Relaxed surfaces of Y2NiGa (P21/m)

Miller indices refer to the conventional cell with roughly a = 8.0 Å, b = 4.2 Å, c = 5.7 Å, beta = 110.7°. A slab's termination, or an adsorbate's site, needn't be the most stable one. Unless it was free, the lattice is the bulk crystal's, which may come from another functional.

A (001) slab (6 Ga, 6 Ni and 12 Y atoms), relaxed in r2SCAN:
24
Lattice="4.0827 0 0 0 8.1163 0 0 0 28.9478" pbc="T T F"
Y 3.062 0.132 7.733
Y 3.062 3.81 7.732
Ga 1.021 6.024 8.247
Ni 1.021 1.969 8.553
Ni 3.062 1.954 9.898
Ga 3.062 6.03 9.888
Y 1.021 0.06 10.618
Y 1.021 3.849 10.613
Y 3.062 2.047 12.996
Y 3.062 5.77 12.996
Ni 1.021 3.913 13.737
Ga 1.021 7.957 13.679
Ni 3.062 3.878 15.211
Ga 3.062 7.95 15.268
Y 1.021 2.021 15.952
Y 1.021 5.744 15.952
Y 3.062 3.942 18.335
Y 3.062 7.732 18.33
Ga 1.021 1.761 19.06
Ni 1.021 5.837 19.05
Ni 3.062 5.822 20.395
Ga 3.062 1.767 20.701
Y 1.021 3.981 21.216
Y 1.021 7.659 21.215

A (21-1) slab (8 Ga, 8 Ni and 16 Y atoms), relaxed in r2SCAN:
32
Lattice="7.0006 0 0 -0.0196 9.125 0 0 0 24.613" pbc="T T F"
Ga 2.343 6.379 7.715
Y 1.117 0.071 7.86
Ni 5.85 1.815 7.977
Y 4.574 4.372 8.012
Y 4.569 8.36 8.353
Ga 6.891 6.404 8.476
Y 1.164 3.6 8.621
Ni 3.466 1.833 8.721
Ni 3.41 3.664 10.425
Ga 6.943 8.199 10.418
Y 5.709 1.878 10.56
Y 2.267 6.246 10.738
Y 2.259 1.074 11.119
Y 5.8 5.392 11.266
Ni 1.11 3.685 11.433
Ga 4.527 8.22 11.368
Ga 4.57 0.887 13.245
Ni 0.986 5.423 13.18
Y 3.297 3.716 13.347
Y 6.838 8.034 13.494
Y 6.83 2.862 13.875
Y 3.388 7.23 14.053
Ga 2.154 0.909 14.195
Ni 5.686 5.444 14.188
Ni 5.631 7.275 15.892
Y 0.932 5.508 15.992
Ga 2.206 2.704 16.137
Y 4.528 0.748 16.26
Y 4.523 4.736 16.601
Ni 3.247 7.293 16.636
Y 0.98 9.037 16.753
Ga 6.754 2.729 16.898

A (210) slab (8 Ga, 8 Ni and 16 Y atoms), relaxed in r2SCAN:
32
Lattice="5.6868 0 0 -2.7798 11.1723 0 0 0 24.672" pbc="T T F"
Ga -0.66 3.619 7.692
Y 0.765 0.875 7.914
Y -0.755 6.591 7.922
Ni -2.015 9.161 7.957
Y 0.847 9.785 8.429
Ga 3.596 1.662 8.577
Y 2.192 4.397 8.598
Ni 2.265 7.301 8.692
Ni 3.657 6.142 10.367
Ga 5.047 0.599 10.49
Y -2.004 9.03 10.548
Y -0.724 3.647 10.743
Y 0.901 6.818 11.081
Y 2.183 1.443 11.392
Ni 2.243 4.305 11.438
Ga 0.796 9.871 11.437
Ni 3.571 3.121 13.234
Ga 2.238 8.727 13.235
Y 3.631 5.983 13.28
Y 4.913 0.607 13.591
Y 0.851 3.778 13.929
Y -0.649 9.567 14.124
Ga 0.767 6.826 14.182
Ni 2.157 1.283 14.305
Ni 3.549 0.124 15.98
Y 3.622 3.028 16.074
Ga 2.218 5.763 16.095
Y 2.188 8.812 16.243
Ni -0.638 9.436 16.715
Y 0.882 0.834 16.75
Y -0.638 6.55 16.758
Ga 0.787 3.806 16.98

A (010) slab (6 Ga, 6 Ni and 12 Y atoms), relaxed in r2SCAN:
24
Lattice="5.6868 0 0 -2.7798 7.6254 0 0 0 25.5067" pbc="T T F"
Ga -0.525 4.091 7.638
Y 3.689 1.357 7.707
Y 2.257 5.319 7.745
Ni 0.691 0.32 7.877
Ni 2.14 7.353 9.629
Y 0.765 2.286 9.722
Ga 3.583 3.546 9.713
Y -0.705 6.386 9.67
Ni 0.668 0.248 11.727
Y 3.656 1.224 11.706
Ga -0.633 4.084 11.748
Y 2.167 5.369 11.7
Y 0.74 2.256 13.807
Ga 3.54 3.542 13.759
Y -0.749 6.402 13.801
Ni 2.239 7.377 13.78
Y 3.612 1.24 15.836
Ga -0.676 4.08 15.794
Y 2.142 5.34 15.785
Ni 0.767 0.272 15.877
Ni 2.216 7.305 17.63
Y 0.65 2.306 17.762
Y -0.782 6.269 17.799
Ga 3.432 3.535 17.868

A (40-1) slab (12 Ga, 12 Ni and 24 Y atoms), relaxed in r2SCAN:
48
Lattice="4.0827 0 0 0 21.374 0 0 0 25.8035" pbc="T T F"
Y 3.062 17.457 7.808
Y 1.021 14.221 7.851
Ga 1.021 0.661 7.967
Y 1.021 3.89 7.981
Y 3.062 7.081 7.978
Ga 3.062 20.509 8.018
Ni 3.062 10.118 8.111
Ni 1.021 11.435 8.144
Ni 3.062 4.662 9.54
Ni 1.021 6.231 9.555
Y 1.021 9.295 9.839
Ga 1.021 16.724 9.781
Y 3.062 1.528 9.915
Y 3.062 12.135 9.927
Ga 3.062 15.145 9.852
Y 1.021 19.787 10.056
Y 1.021 3.944 11.517
Y 3.062 6.856 11.555
Ni 1.021 0.704 11.809
Ni 3.062 20.646 11.863
Y 3.062 17.48 12.016
Ga 3.062 9.873 12.129
Ga 1.021 11.483 12.149
Y 1.021 14.543 12.146
Y 3.062 1.518 13.658
Ga 3.062 4.578 13.654
Ga 1.021 6.189 13.674
Y 1.021 19.956 13.788
Ni 1.021 16.789 13.941
Ni 3.062 15.358 13.994
Y 1.021 9.205 14.248
Y 3.062 12.117 14.287
Y 3.062 17.648 15.747
Y 1.021 3.927 15.877
Y 1.021 14.533 15.889
Ga 1.021 0.916 15.951
Y 3.062 6.767 15.964
Ga 3.062 20.711 16.022
Ni 3.062 9.831 16.248
Ni 1.021 11.399 16.264
Ni 3.062 4.626 17.659
Ni 1.021 5.944 17.693
Y 1.021 8.981 17.825
Y 3.062 12.171 17.823
Ga 3.062 15.4 17.837
Ga 1.021 16.927 17.786
Y 3.062 1.84 17.952
Y 1.021 19.979 17.996

A (120) slab (12 Ga, 12 Ni and 24 Y atoms), relaxed in r2SCAN:
48
Lattice="5.6868 0 0 0.1271 15.7878 0 0 0 26.9963" pbc="T T F"
Ga 5.224 3.363 7.941
Y 2.303 4.435 8.191
Y 2.195 13.181 8.385
Ni 5.106 14.042 8.737
Ni 3.594 6.87 8.938
Y 0.89 7.872 8.991
Y 0.731 0.877 9.137
Ga 3.559 2.033 9.373
Ga 2.249 10.498 9.554
Y 5.078 11.702 9.986
Y 4.967 4.979 10.369
Ni 2.107 5.867 10.517
Ni 0.957 14.205 10.538
Y 3.787 15.134 10.835
Y 3.653 8.31 11.209
Ga 5.045 2.081 11.515
Ga 0.784 9.464 11.504
Y 2.15 3.329 11.82
Y 2.191 12.219 12.172
Ni 5.182 13.169 12.424
Ni 3.556 5.803 12.63
Y 0.871 6.751 12.915
Y 0.875 15.584 13.031
Ga 3.542 1.024 13.378
Ga 2.272 9.484 13.618
Y 5.066 10.713 13.966
Y 4.943 3.758 14.081
Ni 2.258 4.705 14.367
Ni 0.759 13.127 14.572
Y 3.75 14.078 14.824
Y 3.664 7.18 15.177
Ga 5.03 1.045 15.492
Ga 0.769 8.428 15.481
Y 2.161 2.199 15.787
Y 2.154 11.163 16.161
Ni 3.707 4.642 16.48
Ni 4.984 12.091 16.458
Y 0.847 5.53 16.628
Y 0.863 14.595 17.01
Ga 3.565 0.011 17.442
Ga 2.255 8.476 17.623
Y 5.083 9.632 17.859
Y 4.924 2.636 18.006
Ni 2.22 3.639 18.058
Ni 0.835 12.255 18.259
Y 3.746 13.116 18.612
Y 3.511 6.074 18.805
Ga 0.59 7.146 19.055

A (201) slab (8 Ga, 8 Ni and 16 Y atoms), relaxed in r2SCAN:
32
Lattice="4.0827 0 0 0 16.0769 0 0 0 24.5652" pbc="T T F"
Ga 1.021 1.387 7.802
Y 1.021 4.468 8.016
Ni 1.021 9.672 8.084
Y 1.021 12.324 8.218
Y 3.062 7.752 8.307
Y 3.062 15.45 8.665
Ga 3.062 2.511 8.79
Ni 3.062 10.632 8.978
Ga 1.021 6.437 10.21
Ni 1.021 14.476 10.316
Y 1.021 9.578 10.67
Y 1.021 1.27 10.863
Y 3.062 12.636 11.106
Y 3.062 4.364 11.278
Ga 3.062 7.454 11.451
Ni 3.062 15.512 11.477
Ni 1.021 3.456 13.088
Ga 1.021 11.514 13.114
Y 1.021 14.605 13.287
Y 1.021 6.332 13.459
Y 3.062 1.621 13.702
Y 3.062 9.391 13.895
Ni 3.062 4.492 14.249
Ga 3.062 12.532 14.355
Ni 1.021 8.336 15.588
Ga 1.021 0.38 15.775
Y 1.021 3.518 15.9
Y 3.062 6.644 16.347
Y 1.021 11.216 16.258
Ni 3.062 9.297 16.481
Y 3.062 14.501 16.55
Ga 3.062 1.505 16.763

A (211) slab (10 Ga, 10 Ni and 20 Y atoms), relaxed in r2SCAN:
40
Lattice="7.0006 0 0 2.5038 11.2374 0 0 0 25.2098" pbc="T T F"
Y 3.778 8.592 7.786
Y 2.441 3.346 7.943
Ga 2.328 0.217 8.078
Ga 4.67 1.297 8.062
Ni 5.943 6.96 8.301
Ni 3.842 5.847 8.456
Y 7.078 9.488 8.535
Y 5.806 4.031 8.611
Y 8.362 6.278 9.816
Y 6.988 0.881 9.979
Ni 1.137 3.464 10.328
Ni 3.593 4.352 10.302
Ga 4.808 10.051 10.329
Ga 2.412 9.08 10.4
Y 4.803 7.016 10.728
Y 3.383 1.625 10.818
Y 5.927 3.802 12.138
Ni 1.071 1.986 12.417
Y 7.113 9.721 12.388
Ga 2.402 7.595 12.529
Ga 7.064 6.628 12.68
Ni 5.891 1 12.792
Y 2.352 4.502 12.822
Y 3.539 10.421 13.072
Y 3.578 1.361 14.392
Y 4.662 7.207 14.482
Ga 7.053 5.143 14.81
Ga 4.657 4.172 14.881
Ni 5.873 9.872 14.908
Ni 8.329 10.759 14.882
Y 6.975 2.105 15.231
Y 8.104 7.945 15.394
Y 3.659 10.192 16.599
Y 2.387 4.736 16.675
Ni 5.623 8.376 16.753
Ni 3.522 7.263 16.909
Ga 2.291 1.689 17.147
Ga 4.634 2.769 17.132
Y 7.025 10.878 17.266
Y 5.687 5.631 17.424

A (21-2) slab (10 Ga, 10 Ni and 20 Y atoms), relaxed in r2SCAN:
40
Lattice="8.1607 0 0 -2.0258 9.7422 0 0 0 25.1431" pbc="T T F"
Y 5.903 2.511 7.801
Y 0.537 7.191 7.944
Ga 3.585 7.034 8.088
Ga 2.633 9.47 8.073
Ni 0.422 2.178 8.346
Ni -0.271 4.448 8.472
Y 5.638 9.306 8.547
Y 2.394 4.345 8.657
Y 5.85 5.928 9.817
Y 2.481 0.903 9.958
Ga 5.606 0.781 10.314
Ni 0.604 5.683 10.322
Ni -0.518 8.048 10.338
Ga 4.586 3.177 10.355
Y -0.422 2.946 10.746
Y 2.397 7.746 10.811
Y 5.774 9.321 12.14
Y 2.46 4.348 12.309
Ni 0.452 9.158 12.411
Ga 5.579 4.222 12.52
Ga 4.608 6.567 12.623
Ni 1.574 1.631 12.732
Y -0.434 6.441 12.835
Y 4.412 1.468 13.003
Y -0.371 3.043 14.332
Y 2.447 7.843 14.397
Ga 6.606 0.266 14.829
Ni 2.544 2.742 14.805
Ni 1.422 5.106 14.821
Ga 5.6 7.613 14.788
Y 1.571 0.144 15.186
Y 4.337 4.861 15.326
Y -0.368 6.444 16.486
Y 4.548 1.483 16.596
Ni 2.297 6.341 16.671
Ni 1.604 8.612 16.797
Ga 7.554 1.319 17.07
Ga 6.602 3.755 17.055
Y 1.489 3.599 17.199
Y 4.284 8.278 17.343

A (20-1) slab (6 Ga, 6 Ni and 12 Y atoms), relaxed in r2SCAN with the first 10 atoms held:
24
Lattice="4.0827 0 0 0 11.4891 0 0 0 26.3122" pbc="T T F"
Y 3.062 9.301 11.113
Y 3.062 3.672 11.424
Y 1.021 6.545 12.183
Y 1.021 0.917 12.494
Ni 1.021 3.671 13.427
Ga 1.021 9.462 13.387
Ni 3.062 2.292 13.955
Ga 3.062 7.99 13.994
Y 3.062 5.047 14.888
Y 3.062 10.908 15.199
Y 3.062 7.925 7.853
Y 1.021 10.863 8.592
Y 1.021 5.178 8.915
Ni 1.021 8.045 9.522
Ga 1.021 2.218 9.664
Ni 3.062 6.428 10.145
Ga 3.062 0.767 10.201
Y 1.021 2.214 15.996
Y 1.021 8.11 16.339
Ga 1.021 5.068 17.071
Ni 1.021 11.032 17.192
Ni 3.062 9.75 17.518
Ga 3.062 3.656 17.6
Y 3.062 0.695 18.528

A (10-1) slab (6 Ga, 6 Ni and 12 Y atoms), relaxed in r2SCAN with the first 8 atoms held:
24
Lattice="4.0827 0 0 0 8.1607 0 0 0 29.7467" pbc="T T F"
Ga 1.021 1.554 12.964
Y 1.021 6.571 13.245
Y 3.062 3.673 13.901
Ga 3.062 0.53 14.183
Ni 1.021 4.599 15.677
Y 1.021 1.725 16.124
Y 3.062 6.494 16.336
Ni 3.062 3.62 16.783
Ga 1.021 3.649 7.862
Y 1.021 0.558 8.132
Y 3.062 5.663 8.663
Ga 3.062 2.562 8.868
Ni 1.021 6.732 10.234
Y 1.021 3.81 10.902
Y 3.062 0.362 11.006
Ni 3.062 5.659 11.471
Ga 1.021 7.679 18.287
Y 1.021 4.563 18.588
Y 3.062 1.645 19.129
Ga 3.062 6.667 19.567
Ni 1.021 2.691 20.842
Y 1.021 7.95 21.429
Y 3.062 4.399 21.589
Ni 3.062 1.706 21.708
